Relaxed structures: FrPbSb

Films of FrPbSb were cut with (010) or (110) faces. Each has the bulk's composition, and bare surfaces. Indices refer to the conventional cell of the ordered crystal (C2/m). The in-plane lattice was held at the bulk's, and all atoms relaxed.

FrPbSb (C2/m), relaxed in PBEsol:
{"group": "C2/m", "cell": {"a": 13.958, "b": 4.614, "c": 9.232, "beta": 121.94}, "sites": [["Fr", "4i", 0.061, 0, 0.3356], ["Pb", "4i", 0.1613, 0.5, 0.0533], ["Sb", "4i", 0.1876, 0.5, 0.7421]]}

The (010) surface of FrPbSb (C2/m), 9.2 Å film, relaxed in r2SCAN:
24
Lattice="12.6604 0.1578 0 -1.3815 9.1431 0 0 0 19.9232" pbc="T T F"
Pb 2.564 0.988 6.558
Fr 6.698 2.297 6.619
Fr 4.581 7.004 6.619
Pb 8.714 8.313 6.558
Sb 2.54 3.795 6.72
Sb 8.738 5.506 6.72
Fr 11.377 2.68 8.14
Fr -0.099 6.621 8.14
Sb 4.081 0.402 9.096
Sb 7.198 8.899 9.096
Pb 4.04 3.522 9.309
Pb 7.239 5.779 9.309
Pb 1.6 1.128 10.614
Pb 9.679 8.173 10.614
Sb 1.559 4.249 10.828
Sb 9.72 5.052 10.828
Fr 6.922 2.128 11.784
Fr 4.356 7.173 11.784
Sb 3.099 0.856 13.203
Sb 8.18 8.445 13.203
Fr 11.602 2.511 13.304
Fr -0.323 6.79 13.304
Pb 3.075 3.662 13.365
Pb 8.204 5.638 13.365

The (010) surface of FrPbSb (C2/m), 9.2 Å film, relaxed in PBEsol:
24
Lattice="11.9879 -0.0001 0 -1.4219 9.121 0 0 0 19.9232" pbc="T T F"
Fr 6.299 2.188 6.667
Fr 4.267 6.933 6.667
Pb 2.365 0.929 6.818
Pb 8.201 8.192 6.818
Sb 2.429 3.73 6.932
Sb 8.137 5.39 6.932
Fr 10.654 2.557 8.005
Fr -0.089 6.564 8.005
Sb 4.01 0.322 9.272
Sb 6.556 8.798 9.272
Pb 3.916 3.449 9.532
Pb 6.65 5.672 9.532
Pb 1.367 1.112 10.391
Pb 9.199 8.009 10.391
Sb 1.273 4.238 10.651
Sb 9.293 4.883 10.651
Fr 6.616 2.004 11.919
Fr 3.95 7.117 11.919
Sb 2.854 0.83 12.992
Sb 7.712 8.291 12.992
Pb 2.918 3.631 13.105
Pb 7.648 5.49 13.105
Fr 10.971 2.372 13.256
Fr -0.405 6.748 13.256

The (110) surface of FrPbSb (C2/m), 8.6 Å film, relaxed in r2SCAN:
12
Lattice="7.6666 -0.1434 0 -2.9878 8.1193 0 0 0 20.2138" pbc="T T F"
Pb -0.831 7.811 6.405
Sb 3.108 2.356 6.738
Fr -0.709 3.335 7.48
Fr 2.623 6.132 8.026
Sb -1.397 7.085 9.228
Pb 3.308 1.492 9.551
Pb -0.226 1.002 10.662
Sb 1.491 3.527 10.986
Fr 5.137 4.338 12.188
Fr 0.803 7.278 12.733
Sb -0.026 0.138 13.475
Pb 0.925 2.801 13.809

The (110) surface of FrPbSb (C2/m), 8.6 Å film, relaxed in PBEsol:
12
Lattice="7.3506 0.0007 0 -2.7145 7.9818 0 0 0 20.2138" pbc="T T F"
Pb -0.667 7.659 6.525
Sb 3.16 2.28 6.772
Fr -0.54 3.308 7.466
Fr 2.716 6.054 8.002
Sb -1.166 6.938 9.357
Pb 3.293 1.472 9.598
Pb -0.291 1.054 10.616
Sb 1.454 3.57 10.857
Fr 4.923 4.455 12.212
Fr 0.828 7.2 12.748
Sb 7.193 0.246 13.442
Pb 0.955 2.849 13.689
